Relaxed structures from a DFT study of interstitial Si in HfZrO4 (P21)

They can include metastable forms and reference structures, such as a clean host or a free molecule. Learned potentials proposed many of the starting structures, and made any amorphous part.

A periodic cell (Hf16O64SiZr16, charge +2), relaxed in r2SCAN:
97
Lattice="-0.0046 0 10.5321 10.0993 0 5.2652 -0.0023 10.1551 5.266" pbc="T T T"
O 2.172 0.753 1.907
Zr 1.211 2.578 2.431
Zr 3.893 0.078 2.746
O 2.921 3.18 3.403
O 0.245 6.36 3.85
O 0.237 1.287 3.861
O 5.251 1.295 3.863
O 0.237 3.837 4.048
O 7.915 0.728 4.544
O 2.914 0.662 4.59
O 2.832 5.842 4.608
Hf 3.878 2.471 5.167
Hf 1.18 0.019 5.423
Hf 6.264 -0.001 5.434
Hf 1.152 5.071 5.481
O 2.198 3.279 5.966
O 7.266 3.263 5.965
O 2.208 8.373 5.97
O 4.897 1.237 6.479
O 9.912 1.29 6.471
O 4.872 6.356 6.483
O 4.883 3.797 6.683
O 2.173 0.727 7.169
O 7.253 0.66 7.171
O 2.175 5.779 7.23
O 7.229 5.795 7.219
Zr 1.181 2.533 7.715
Zr 6.299 2.508 7.719
Zr 1.2 7.619 7.728
Zr 6.24 7.642 7.729
Zr 8.972 0.029 8.059
Zr 3.912 5.019 8.074
Zr 8.938 5.091 8.093
O 2.925 3.226 8.545
O 8.035 3.231 8.582
O 7.976 8.316 8.596
O 2.895 8.402 8.583
O 5.239 1.242 9.109
O 0.182 1.269 9.12
O 0.106 6.344 9.093
O 5.179 6.379 9.149
O 5.478 3.72 9.222
O 0.124 3.792 9.264
O 0.204 8.883 9.327
O 5.3 8.947 9.271
O 2.858 0.73 9.796
O 7.923 0.75 9.814
O 7.935 5.827 9.833
O 2.625 6.059 9.886
Hf 8.955 2.542 10.34
Hf 3.915 2.577 10.276
Hf 3.876 7.852 10.294
Hf 8.955 7.648 10.352
Hf 6.291 5.032 10.623
Hf 0.862 5.057 10.619
Hf 1.197 0.031 10.701
Hf 6.229 0.027 10.674
Si 3.525 5.109 10.981
O 2.109 3.212 11.119
O 7.269 3.297 11.228
O 7.253 8.324 11.218
O 2.209 8.4 11.285
O 4.639 6.283 11.631
O 4.869 1.317 11.703
O 9.914 1.283 11.725
O 9.887 6.354 11.726
O 9.909 3.817 11.916
O 4.887 8.862 11.903
O 9.928 8.892 11.917
O 4.843 3.86 12.037
O 2.374 5.425 12.255
O 7.205 0.717 12.438
O 7.104 5.796 12.438
Zr 6.237 2.529 13.007
Zr 1.16 7.715 13.031
Zr 6.27 7.655 13.013
Zr 8.913 0.022 13.301
Zr 8.841 5.082 13.273
Zr 3.865 10.151 13.33
Zr 3.93 5.013 13.671
O 7.91 3.252 13.868
O 2.916 8.273 13.87
O 7.939 8.329 13.874
O 5.291 6.363 14.454
O 0.231 8.907 14.565
O 5.254 8.889 14.584
O 5.257 3.791 14.694
O 7.933 5.798 15.119
Hf 8.899 2.498 15.607
Hf 8.91 7.647 15.619
Hf 3.905 7.661 15.67
Hf 6.27 5.083 16.031
O 7.245 8.364 16.493
O 9.948 6.395 17.036
O 9.868 3.839 17.156
O 4.869 8.914 17.18
O 9.917 8.912 17.185

A periodic cell (Hf32O128SiZr32, charge +2), relaxed in r2SCAN:
193
Lattice="10.1016 -10.1551 -0.0009 -10.1016 -10.1551 0.0009 -10.097 0 -10.5312" pbc="T T T"
Hf -9.247 -15.269 -10.413
Hf -13.989 -15.23 -10.35
Hf -19.018 -10.138 -10.367
Hf -13.997 -10.134 -10.37
Hf -8.935 -10.129 -10.353
Hf -13.906 -5.139 -10.423
Hf -8.933 -5.068 -10.352
Hf -3.861 -10.129 -10.344
Si -6.577 -15.204 -10.082
O -8.001 -17.11 -9.922
O -2.855 -11.963 -9.831
O -12.962 -11.941 -9.823
O -7.895 -11.906 -9.77
O -12.957 -6.881 -9.828
O -7.909 -6.872 -9.824
O -2.882 -6.905 -9.835
O -7.901 -1.784 -9.83
O -5.462 -14.04 -9.431
O -10.258 -13.918 -9.278
O -10.302 -8.868 -9.322
O -5.251 -8.891 -9.316
O -0.199 -8.872 -9.325
O -15.345 -8.847 -9.34
O -10.323 -3.797 -9.327
O -5.248 -3.794 -9.32
O -10.358 -16.481 -9.148
O -15.337 -11.405 -9.128
O -10.296 -11.394 -9.12
O -5.22 -11.444 -9.142
O -0.186 -11.413 -9.131
O -10.298 -6.331 -9.125
O -5.24 -6.34 -9.117
O -5.252 -16.466 -9.002
O -7.72 -14.883 -8.81
O -7.946 -19.592 -8.601
O -12.991 -14.519 -8.599
O -2.971 -14.516 -8.625
O -13.004 -9.44 -8.607
O -7.954 -9.439 -8.594
O -2.881 -9.448 -8.608
O -7.954 -4.363 -8.602
Zr -8.909 -17.756 -8.09
Zr -13.977 -12.674 -8.057
Zr -8.923 -7.589 -8.059
Zr -3.875 -7.602 -8.053
Zr -8.919 -2.526 -8.062
Zr -3.809 -12.666 -8.046
Zr -8.957 -12.59 -8.025
Zr -13.961 -7.643 -8.028
Zr -11.317 -15.212 -7.684
Zr -16.34 -10.147 -7.736
Zr -11.299 -10.117 -7.73
Zr -6.241 -10.141 -7.733
Zr -1.157 -10.126 -7.733
Zr -11.297 -5.056 -7.732
Zr -6.239 -5.063 -7.728
Zr -6.172 -15.303 -7.392
O -12.249 -11.979 -7.182
O -7.2 -12.024 -7.187
O -2.162 -11.979 -7.184
O -12.273 -6.894 -7.178
O -7.209 -6.904 -7.186
O -2.156 -6.899 -7.185
O -7.211 -1.832 -7.182
O -7.211 -17.114 -7.115
O -9.876 -13.954 -6.68
O -14.98 -8.892 -6.655
O -9.924 -8.87 -6.662
O -4.869 -8.886 -6.676
O 0.203 -8.872 -6.671
O -9.928 -3.797 -6.671
O -4.864 -3.806 -6.663
O -4.824 -13.949 -6.609
O -9.902 -16.488 -6.476
O -14.951 -11.424 -6.466
O -9.889 -11.406 -6.487
O -4.856 -11.414 -6.474
O 0.184 -11.414 -6.459
O -9.918 -6.322 -6.47
O -4.851 -6.343 -6.47
O -4.851 -16.533 -6.351
O -2.197 -14.489 -5.961
O -12.312 -9.397 -5.967
O -7.243 -9.43 -5.975
O -2.19 -9.409 -5.974
O -7.251 -4.333 -5.954
O -7.287 -14.463 -5.935
O 2.859 -9.46 -5.938
O -2.187 -4.322 -5.948
Hf -6.256 -17.838 -5.363
Hf -11.275 -12.677 -5.432
Hf -1.161 -12.694 -5.419
Hf -6.207 -12.645 -5.396
Hf -11.269 -7.6 -5.431
Hf -6.219 -7.617 -5.444
Hf -1.158 -7.622 -5.443
Hf -6.223 -2.535 -5.43
Hf -8.97 -15.236 -5.059
Hf -13.971 -10.169 -5.091
Hf -3.863 -10.156 -5.107
Hf 1.167 -10.166 -5.083
Hf -8.922 -10.139 -5.093
Hf -8.916 -5.082 -5.091
Hf -3.886 -5.074 -5.098
Hf -3.842 -15.22 -5.03
O -2.857 -11.973 -4.569
O -7.9 -11.94 -4.562
O -7.909 -6.886 -4.582
O -2.83 -6.868 -4.579
O -2.844 -1.801 -4.56
O -2.822 -16.999 -4.529
O 2.192 -11.97 -4.546
O 2.198 -6.861 -4.542
O -0.187 -13.967 -4.064
O -10.298 -8.88 -4.071
O -5.23 -8.884 -4.081
O -0.194 -8.885 -4.058
O -5.237 -3.806 -4.067
O -0.212 -3.8 -4.064
O -5.265 -13.955 -4.043
O 4.874 -8.897 -4.047
O -0.177 -16.504 -3.866
O -10.28 -11.422 -3.882
O -5.237 -11.412 -3.872
O 4.865 -11.425 -3.861
O -5.231 -6.345 -3.896
O -0.177 -6.339 -3.873
O -5.231 -16.507 -3.819
O -0.179 -11.433 -3.843
O -2.877 -9.492 -3.353
O -7.944 -9.444 -3.361
O 2.171 -9.417 -3.351
O -2.89 -19.604 -3.344
O -7.961 -14.53 -3.331
O -2.911 -14.501 -3.315
O 2.179 -14.54 -3.301
O -2.907 -4.383 -3.328
Zr -3.877 -17.764 -2.778
Zr -8.914 -12.685 -2.789
Zr -3.891 -12.659 -2.783
Zr 1.188 -12.703 -2.791
Zr -8.922 -7.632 -2.815
Zr -3.819 -7.636 -2.842
Zr 1.18 -7.601 -2.784
Zr -3.871 -2.542 -2.803
Zr -1.224 -15.246 -2.503
Zr -11.286 -10.164 -2.487
Zr -6.24 -10.139 -2.463
Zr -1.173 -10.149 -2.454
Zr 3.879 -10.099 -2.486
Zr -6.194 -5.14 -2.476
Zr -1.179 -5.077 -2.476
Zr -6.241 -15.223 -2.446
O -7.177 -6.933 -1.986
O -2.082 -6.948 -1.953
O -2.188 -17.066 -1.913
O -7.204 -11.99 -1.926
O -2.165 -11.989 -1.909
O 2.88 -11.911 -1.921
O 2.893 -6.924 -1.909
O -2.154 -1.848 -1.927
O -4.862 -13.955 -1.389
O 0.109 -13.98 -1.417
O -9.938 -8.895 -1.415
O -4.871 -8.902 -1.418
O 0.196 -8.889 -1.387
O 5.233 -8.857 -1.383
O -4.954 -3.775 -1.385
O 0.172 -3.802 -1.399
O -4.633 -6.426 -1.326
O -4.87 -16.485 -1.178
O 0.126 -16.536 -1.241
O -9.899 -11.417 -1.203
O -4.861 -11.419 -1.2
O 0.198 -11.438 -1.179
O 5.282 -11.361 -1.232
O 0.212 -6.336 -1.196
O -2.182 -14.52 -0.661
O -7.267 -9.403 -0.727
O -2.203 -9.414 -0.696
O 2.87 -9.437 -0.681
O 7.898 -9.437 -0.707
O -2.205 -4.335 -0.712
O 2.843 -4.332 -0.691
O 2.621 -14.269 -0.641
Hf -1.233 -17.822 -0.177
Hf -6.23 -12.69 -0.163
Hf -1.216 -12.669 -0.172
Hf 3.873 -12.467 -0.218
Hf -6.191 -7.581 -0.238
Hf -1.163 -7.615 -0.177
Hf 3.872 -7.606 -0.151
Hf -1.159 -2.518 -0.176

A periodic cell (Hf32O128SiZr32, charge +4), relaxed in r2SCAN:
193
Lattice="10.1016 -10.1551 -0.0009 -10.1016 -10.1551 0.0009 -10.097 0 -10.5312" pbc="T T T"
Hf -9.138 -15.197 -10.411
Hf -19.084 -10.2 -10.359
Hf -13.918 -10.151 -10.356
Hf -8.905 -10.154 -10.354
Hf -3.845 -10.15 -10.363
Hf -13.771 -5.105 -10.388
Hf -8.914 -5.082 -10.361
Hf -13.961 -15.221 -10.343
O -7.663 -16.737 -9.924
Si -6.441 -15.452 -9.929
O -7.869 -11.97 -9.816
O -2.823 -11.955 -9.816
O -12.906 -11.897 -9.812
O -13.006 -6.871 -9.78
O -7.902 -6.878 -9.822
O -2.807 -6.863 -9.811
O -7.868 -1.755 -9.8
O -5.336 -14.112 -9.533
O -10.244 -13.934 -9.278
O -15.25 -8.857 -9.349
O -10.292 -8.886 -9.347
O -5.229 -8.909 -9.337
O -0.154 -8.878 -9.302
O -10.294 -3.805 -9.327
O -5.228 -3.791 -9.319
O -10.184 -16.492 -9.12
O -5.208 -11.491 -9.148
O -15.303 -11.397 -9.132
O -10.243 -11.417 -9.118
O -0.15 -11.418 -9.124
O -10.307 -6.352 -9.119
O -5.198 -6.347 -9.099
O -7.735 -19.306 -8.853
O -5.385 -16.385 -8.838
O -7.646 -14.69 -8.72
O -12.958 -14.492 -8.609
O -2.92 -14.518 -8.629
O -7.932 -9.456 -8.617
O -12.952 -9.39 -8.613
O -2.864 -9.444 -8.621
O -7.94 -4.379 -8.603
Zr -3.803 -12.681 -8.052
Zr -8.907 -7.612 -8.065
Zr -3.851 -7.617 -8.055
Zr -8.909 -17.749 -7.998
Zr -13.963 -12.683 -8.046
Zr -8.895 -12.641 -8.029
Zr -13.98 -7.6 -7.994
Zr -8.89 -2.563 -8.05
Zr -6.218 -10.16 -7.757
Zr -11.298 -15.226 -7.697
Zr -16.311 -10.151 -7.734
Zr -11.278 -10.142 -7.74
Zr -1.164 -10.142 -7.737
Zr -11.261 -5.069 -7.708
Zr -6.222 -5.077 -7.723
Zr -6.236 -15.248 -7.264
O -12.24 -11.975 -7.183
O -7.173 -12.011 -7.173
O -2.161 -11.972 -7.181
O -12.291 -6.871 -7.158
O -7.2 -6.914 -7.188
O -2.142 -6.904 -7.182
O -7.211 -1.78 -7.187
O -7.277 -17.041 -7.022
O -9.872 -13.982 -6.683
O -14.989 -8.888 -6.67
O -9.92 -8.887 -6.681
O -4.847 -8.905 -6.704
O 0.24 -8.884 -6.694
O -9.916 -3.808 -6.662
O -4.849 -3.814 -6.673
O -4.812 -13.944 -6.587
O -14.943 -11.419 -6.475
O -9.867 -11.438 -6.485
O -4.831 -11.424 -6.492
O 0.196 -11.422 -6.465
O -9.903 -6.338 -6.466
O -9.915 -16.505 -6.426
O -4.864 -6.361 -6.4
O -4.872 -16.536 -6.29
O -2.189 -14.487 -5.96
O -12.309 -9.387 -5.978
O -7.239 -9.418 -6.006
O -2.158 -9.412 -5.993
O 2.835 -9.43 -6.012
O -7.264 -4.301 -5.98
O -2.18 -4.333 -5.968
O -7.325 -14.384 -5.827
Hf -6.227 -7.66 -5.45
Hf -11.259 -12.688 -5.443
Hf -1.149 -12.702 -5.424
Hf -6.179 -12.63 -5.375
Hf -11.269 -7.612 -5.43
Hf -1.143 -7.634 -5.431
Hf -6.199 -2.544 -5.437
Hf -6.249 -17.843 -5.323
Hf -3.827 -10.187 -5.162
Hf -13.941 -10.178 -5.09
Hf -8.923 -10.152 -5.115
Hf 1.193 -10.18 -5.093
Hf -8.912 -5.078 -5.099
Hf -3.85 -5.092 -5.079
Hf -8.98 -15.253 -5.024
Hf -3.817 -15.231 -5.007
O -2.824 -11.978 -4.562
O 2.22 -11.957 -4.553
O -2.79 -6.893 -4.556
O -7.836 -6.82 -4.563
O -2.819 -1.784 -4.577
O -2.808 -17.004 -4.514
O -7.847 -11.894 -4.533
O 2.197 -6.867 -4.501
O -0.177 -13.963 -4.057
O -10.285 -8.887 -4.086
O -5.19 -8.928 -4.13
O -0.168 -8.902 -4.068
O -5.247 -3.855 -4.109
O -0.193 -3.802 -4.059
O -5.242 -13.963 -4.022
O 4.886 -8.924 -4.047
O -0.154 -16.499 -3.866
O 4.88 -11.454 -3.867
O -10.252 -11.428 -3.885
O -5.176 -11.433 -3.891
O -0.162 -11.433 -3.861
O -5.226 -16.524 -3.779
O -0.199 -6.365 -3.814
O -5.107 -6.39 -3.703
O -2.826 -9.49 -3.402
O -7.914 -9.427 -3.409
O 2.2 -9.427 -3.364
O -2.853 -4.339 -3.369
O -2.869 -19.602 -3.346
O -7.964 -14.555 -3.292
O -2.871 -14.513 -3.297
O 2.161 -14.527 -3.297
Zr -3.737 -7.752 -2.864
Zr -3.856 -17.772 -2.767
Zr -8.882 -12.697 -2.795
Zr -3.851 -12.679 -2.771
Zr 1.198 -12.684 -2.816
Zr -8.916 -7.633 -2.828
Zr 1.205 -7.614 -2.767
Zr -3.846 -2.549 -2.811
Zr -6.227 -10.189 -2.58
Zr -1.18 -15.25 -2.481
Zr -11.272 -10.161 -2.5
Zr -1.119 -10.177 -2.463
Zr 3.895 -10.145 -2.478
Zr -6.243 -5.138 -2.532
Zr -1.165 -5.037 -2.467
Zr -6.227 -15.213 -2.425
O -7.139 -12.056 -1.964
O -7.215 -7.038 -1.966
O -2.14 -17.078 -1.912
O -2.139 -11.975 -1.895
O 2.899 -11.992 -1.913
O 2.882 -6.895 -1.876
O -2.14 -1.818 -1.925
O -2.378 -6.711 -1.769
O -4.9 -3.812 -1.506
O 0.192 -13.962 -1.396
O -4.831 -13.944 -1.367
O -9.899 -8.898 -1.403
O 0.169 -8.881 -1.39
O 5.243 -8.878 -1.397
O -4.942 -8.781 -1.449
O 0.206 -3.804 -1.394
O -4.841 -16.496 -1.158
O 0.182 -16.52 -1.187
O -9.874 -11.43 -1.217
O -4.824 -11.366 -1.219
O 0.212 -11.425 -1.196
O 5.285 -11.398 -1.22
O 0.136 -6.355 -1.185
O -7.306 -9.625 -0.83
O -2.247 -9.326 -0.782
O -2.149 -14.497 -0.669
O 2.863 -9.427 -0.712
O 7.93 -9.43 -0.7
O 2.865 -4.318 -0.665
O -2.161 -4.245 -0.727
O 2.836 -14.537 -0.614
O -5.414 -6.073 -0.634
Hf -1.198 -17.814 -0.172
Hf -6.201 -12.67 -0.165
Hf -1.176 -12.678 -0.158
Hf 3.921 -12.584 -0.221
Hf -6.405 -8 -0.174
Hf 3.885 -7.616 -0.151
Hf -1.137 -2.509 -0.178
Hf -1.173 -7.614 -0.14

A periodic cell (Hf16O64SiZr16, charge +4), relaxed in r2SCAN:
97
Lattice="-0.0046 0 10.5321 10.0993 0 5.2652 -0.0023 10.1551 5.266" pbc="T T T"
O 2.081 0.697 2.006
Zr 1.137 2.56 2.445
O 2.849 3.258 3.332
O 5.155 1.282 3.835
O 0.162 6.369 3.844
O 0.12 1.281 3.851
O 0.154 3.817 4.036
O 2.816 5.763 4.525
O 7.907 0.781 4.551
O 2.806 0.647 4.656
Hf 3.876 2.676 5.02
Hf 0.829 0.01 5.325
Hf 1.134 5.057 5.419
O 2.178 3.243 5.97
O 7.224 3.252 5.969
O 2.163 8.379 5.978
O 4.611 1.135 6.322
O 4.845 6.275 6.445
O 9.82 1.282 6.48
O 4.852 3.727 6.624
O 2.142 5.774 7.133
O 2.301 0.547 7.162
O 7.056 0.693 7.176
O 7.203 5.791 7.155
Zr 1.139 7.591 7.7
Zr 6.236 7.587 7.736
Zr 1.159 2.585 7.754
Zr 6.242 2.559 7.758
Zr 8.803 0.006 8.027
Zr 3.832 5.011 7.993
Zr 8.9 5.101 8.039
Zr 3.843 10.108 7.977
O 2.846 8.256 8.55
O 2.905 3.162 8.604
O 7.9 3.257 8.61
O 7.862 8.394 8.654
O 0.203 1.261 9.128
O 0.146 6.337 9.116
O 5.187 6.318 9.07
O 5.267 1.297 9.229
O 0.206 3.809 9.287
O 5.23 3.826 9.313
O 0.074 8.864 9.292
O 5.116 8.895 9.401
O 2.798 5.734 9.745
O 7.914 0.731 9.847
O 7.864 5.848 9.787
O 2.763 0.816 9.994
Hf 3.825 7.414 10.232
Hf 3.88 2.632 10.431
Hf 8.887 2.581 10.365
Hf 8.865 7.614 10.373
Hf 6.288 10.151 10.611
Hf 1.109 5.084 10.688
Hf 6.228 5.079 10.684
O 2.343 8.668 11.092
O 7.231 3.309 11.238
O 7.144 8.38 11.232
O 2.185 3.353 11.273
Si 3.393 10.055 11.301
O 4.822 1.263 11.741
O 9.874 6.341 11.698
O 4.862 6.376 11.685
O 9.884 1.301 11.769
O 4.851 3.831 11.925
O 9.902 3.812 11.914
O 9.832 8.879 11.934
O 4.588 8.998 11.947
O 2.206 5.979 12.331
O 7.19 5.843 12.435
O 7.197 0.729 12.477
Zr 6.205 2.553 13.008
Zr 6.174 7.616 12.998
Zr 1.13 7.629 13.051
Zr 8.907 0.017 13.348
Zr 3.829 5.117 13.277
Zr 8.884 5.085 13.286
O 7.922 3.262 13.87
O 7.837 8.333 13.875
Zr 3.841 10.15 13.852
O 2.821 8.323 13.97
O 5.174 6.357 14.356
O 5.238 3.849 14.547
O 0.125 8.891 14.616
O 5.199 8.861 14.701
O 7.87 5.805 15.07
Hf 8.913 2.579 15.602
Hf 8.844 7.559 15.603
Hf 3.808 7.511 15.693
Hf 6.224 5.054 15.945
Hf 1.051 10.139 16.035
Hf 6.268 10.154 16.042
O 7.255 8.361 16.534
O 9.882 6.374 17.003
O 9.88 3.831 17.159
O 4.865 8.843 17.241
O 9.935 8.896 17.181

A periodic cell (Hf32O128SiZr32, charge +4), relaxed in r2SCAN:
193
Lattice="10.1016 -10.1551 -0.0009 -10.1016 -10.1551 0.0009 -10.097 0 -10.5312" pbc="T T T"
Hf -13.963 -15.252 -10.363
Hf -8.933 -15.232 -10.354
Hf -13.876 -10.172 -10.419
Hf -8.938 -10.157 -10.35
Hf -19.35 -10.144 -10.438
Hf -8.958 -5.09 -10.355
Hf -3.88 -10.155 -10.348
Hf -13.972 -5.07 -10.345
O -17.828 -11.647 -9.961
O -7.905 -17.081 -9.814
O -7.921 -11.964 -9.823
O -2.847 -11.964 -9.816
O -13.031 -11.95 -9.814
Si -16.787 -10.253 -9.754
O -12.961 -6.903 -9.817
O -2.845 -6.858 -9.809
O -7.89 -6.836 -9.804
O -15.302 -13.929 -9.356
O -15.575 -9.017 -9.444
O -10.305 -13.959 -9.326
O -5.251 -13.983 -9.316
O -10.331 -8.88 -9.312
O -5.245 -8.878 -9.311
O -0.19 -8.852 -9.273
O -10.283 -3.79 -9.309
O -5.23 -16.553 -9.141
O -10.277 -16.489 -9.121
O -10.324 -11.425 -9.123
O -5.235 -11.428 -9.117
O -0.137 -11.42 -9.133
O -15.584 -11.314 -9.144
O -10.28 -6.332 -9.127
O -5.225 -6.329 -9.119
O -7.868 -4.208 -8.687
O -7.777 -19.768 -8.633
O -7.957 -14.554 -8.6
O -12.99 -14.498 -8.594
O -2.886 -14.534 -8.61
O -13.101 -9.463 -8.607
O -7.961 -9.447 -8.599
O -2.89 -9.448 -8.594
Zr -8.926 -12.686 -8.064
Zr -3.877 -12.685 -8.051
Zr -8.927 -17.708 -8.026
Zr -13.952 -12.728 -8.035
Zr -13.917 -7.59 -8.031
Zr -8.922 -7.622 -8.049
Zr -3.875 -7.612 -8.043
Zr -8.94 -2.539 -7.995
Zr -11.282 -15.216 -7.725
Zr -6.236 -15.229 -7.73
Zr -6.243 -10.152 -7.727
Zr -11.295 -10.14 -7.72
Zr -1.213 -10.148 -7.687
Zr -11.28 -5.058 -7.732
Zr -6.238 -5.08 -7.736
O -7.184 -17.114 -7.17
O -12.288 -11.988 -7.182
O -7.215 -11.995 -7.191
O -2.152 -11.99 -7.182
Zr -16.312 -10.162 -7.229
O -12.265 -6.906 -7.183
O -7.225 -6.884 -7.178
O -2.148 -6.906 -7.179
O -7.243 -1.824 -7.087
O -9.925 -13.958 -6.662
O -4.865 -13.964 -6.675
O -9.935 -8.881 -6.66
O -4.871 -8.888 -6.66
O 0.226 -8.899 -6.665
O -9.897 -3.798 -6.672
O -4.896 -3.812 -6.674
O -14.916 -8.853 -6.557
O -9.88 -16.502 -6.483
O -4.843 -16.482 -6.471
O -9.93 -11.409 -6.473
O -4.86 -11.426 -6.459
O -9.923 -6.337 -6.459
O -4.856 -6.348 -6.465
O 0.179 -11.429 -6.435
O -4.852 -1.297 -6.382
O -7.245 -14.514 -5.978
O -2.182 -14.494 -5.972
O -12.301 -9.419 -5.956
O -7.265 -9.404 -5.957
O -2.185 -9.412 -5.953
O -7.268 -4.361 -5.967
O -2.213 -4.33 -5.968
O 2.804 -9.351 -5.825
Hf -6.23 -12.71 -5.45
Hf -6.189 -17.69 -5.361
Hf -11.277 -12.694 -5.428
Hf -1.185 -12.706 -5.415
Hf -11.273 -7.615 -5.412
Hf -6.226 -7.615 -5.435
Hf -1.168 -7.606 -5.437
Hf -6.26 -2.622 -5.351
Hf -8.93 -15.227 -5.097
Hf -3.857 -15.223 -5.105
Hf -8.932 -10.16 -5.099
Hf -3.877 -10.156 -5.105
Hf -8.939 -5.092 -5.078
Hf -3.863 -5.103 -5.088
Hf -13.927 -10.154 -5.002
Hf 1.1 -10.177 -5.02
O -2.851 -17.035 -4.552
O -2.848 -11.96 -4.561
O -7.901 -11.945 -4.582
O -2.845 -6.888 -4.563
O 2.191 -11.956 -4.528
O -7.912 -6.884 -4.549
O 2.221 -6.842 -4.532
O -2.828 -1.778 -4.529
O -5.242 -13.972 -4.085
O -0.192 -13.966 -4.056
O -10.298 -8.884 -4.054
O -5.253 -8.904 -4.08
O -0.203 -3.81 -4.073
O -0.226 -8.885 -4.046
O 4.84 -8.877 -4.017
O -5.238 -3.839 -4.046
O -5.213 -16.495 -3.868
O -0.193 -16.5 -3.859
O -10.281 -11.427 -3.865
O -5.216 -11.437 -3.867
O -5.239 -6.368 -3.859
O -0.177 -6.353 -3.88
O -0.202 -11.432 -3.835
O 4.866 -11.437 -3.823
O -7.952 -14.523 -3.366
O -2.878 -14.51 -3.353
O -2.896 -19.585 -3.304
O 2.167 -14.521 -3.344
O -7.951 -9.46 -3.289
O -2.914 -9.469 -3.328
O 2.117 -9.477 -3.294
O -2.894 -4.382 -3.337
Zr -3.88 -17.751 -2.763
Zr -8.926 -12.71 -2.827
Zr -3.847 -12.704 -2.817
Zr 1.183 -12.692 -2.767
Zr -8.931 -7.597 -2.817
Zr -3.863 -7.624 -2.804
Zr 1.185 -7.622 -2.782
Zr -3.882 -2.543 -2.771
Zr -6.213 -10.194 -2.556
Zr -6.258 -15.264 -2.52
Zr -1.18 -15.222 -2.459
Zr -11.313 -10.172 -2.492
Zr -1.182 -10.14 -2.462
Zr -6.229 -5.063 -2.474
Zr -1.184 -5.089 -2.491
Zr 3.858 -10.152 -2.432
O -7.205 -12.046 -1.984
O -2.166 -17.056 -1.896
O 2.887 -12.005 -1.895
O -2.209 -11.945 -1.872
O -7.214 -6.931 -1.909
O -2.153 -6.924 -1.921
O 2.905 -6.939 -1.927
O -2.181 -1.839 -1.912
O -4.882 -13.991 -1.448
O 0.167 -13.959 -1.381
O -9.935 -8.885 -1.403
O -4.932 -8.873 -1.414
O 0.173 -8.881 -1.38
O 5.247 -8.888 -1.372
O -4.877 -3.803 -1.385
O 0.176 -3.821 -1.402
O -4.863 -16.501 -1.196
O 0.195 -16.504 -1.197
O -4.923 -11.423 -1.157
O 0.171 -11.424 -1.188
O 5.235 -11.424 -1.172
O -4.827 -6.311 -1.22
O 0.205 -6.346 -1.205
O 0.136 -1.305 -1.212
O -2.217 -14.477 -0.7
O 2.858 -14.536 -0.689
O -2.193 -9.388 -0.702
O 2.843 -9.413 -0.672
O 7.943 -9.438 -0.663
O -2.203 -4.364 -0.698
O 2.819 -4.383 -0.75
O -7.266 -9.519 -0.599
Hf -6.22 -12.879 -0.283
Hf -1.203 -17.738 -0.161
Hf -1.181 -12.694 -0.155
Hf 3.868 -12.699 -0.15
Hf -1.157 -7.593 -0.17
Hf 3.872 -7.619 -0.151
Hf -6.197 -7.472 -0.213
Hf -1.236 -2.6 -0.177

A periodic cell (Hf16O64SiZr16, charge +4), relaxed in r2SCAN:
97
Lattice="-0.0046 0 10.5321 10.0993 0 5.2652 -0.0023 10.1551 5.266" pbc="T T T"
O 2.174 0.614 2.032
Zr 1.156 2.687 2.385
Zr 4.197 0.012 2.692
O 2.886 3.192 3.348
O 0.376 1.135 3.7
O 5.221 1.295 3.912
O 0.143 6.268 3.862
O 0.178 3.727 4.025
O 2.813 5.808 4.513
O 2.672 0.584 4.573
O 7.877 0.748 4.597
Hf 3.87 2.579 5.125
Hf 1.158 5.001 5.383
Hf 6.195 0.006 5.464
O 2.153 3.2 5.962
O 7.232 3.283 5.963
O 2.219 8.29 5.951
O 9.957 1.276 6.44
O 4.793 1.259 6.472
O 4.843 6.332 6.465
O 4.821 3.805 6.627
O 2.161 5.687 7.118
O 7.159 0.751 7.184
O 7.184 5.755 7.176
O 2.206 0.776 7.364
Zr 1.204 7.411 7.641
Zr 6.207 2.586 7.71
Zr 6.278 7.554 7.728
Zr 1.147 2.623 7.798
Zr 3.893 5.077 8.06
Zr 8.871 5.052 8.052
O 2.692 8.677 8.53
O 7.937 3.209 8.616
O 2.879 3.3 8.646
O 7.901 8.324 8.658
Si 1.608 10.073 8.704
O 0.176 1.254 9.14
O 0.121 6.37 9.099
O 5.195 6.37 9.144
O 5.283 1.277 9.152
O 0.179 3.831 9.321
O 5.245 3.833 9.299
O 5.196 8.891 9.322
O 0.429 8.995 9.355
O 2.743 6.021 9.707
O 8.009 0.71 9.83
O 7.856 5.827 9.807
O 2.886 0.729 9.928
Hf 3.886 2.547 10.348
Hf 8.885 2.542 10.389
Hf 3.876 7.629 10.419
Hf 8.889 7.578 10.376
Hf 1.156 5.119 10.657
Hf 6.196 5.092 10.688
O 2.202 3.297 11.216
O 7.255 3.284 11.234
Hf 1.158 10.105 11.225
O 7.3 8.423 11.297
O 2.233 8.339 11.364
O 4.886 1.284 11.722
O 9.905 6.317 11.698
O 4.822 6.366 11.722
O 9.847 1.282 11.813
O 4.868 3.811 11.91
O 9.89 3.813 11.916
O 4.899 8.884 11.962
O 10.011 8.883 12.025
O 2.141 5.711 12.428
O 7.189 5.8 12.43
O 7.151 0.693 12.486
Zr 6.241 2.59 13.004
Zr 6.25 7.608 13.024
Zr 1.21 7.501 13.1
Zr 8.802 10.145 13.235
Zr 3.864 5.055 13.323
Zr 8.872 5.078 13.314
Zr 8.835 0.002 13.413
Zr 3.944 10.143 13.407
O 7.933 3.259 13.883
O 2.892 8.345 13.908
O 8.008 8.341 13.889
O 5.215 6.332 14.376
O 5.224 3.81 14.582
O 5.289 8.875 14.61
O 0.16 8.838 14.655
O 7.868 5.865 15.091
Hf 8.918 2.539 15.634
Hf 3.877 7.579 15.606
Hf 8.924 7.592 15.64
Hf 6.206 5.074 15.937
Hf 1.163 10.098 15.91
Hf 6.3 10.15 15.941
O 7.303 8.359 16.515
O 9.911 6.35 16.98
O 9.873 3.842 17.146
O 4.944 8.853 17.18
O 9.919 8.838 17.322
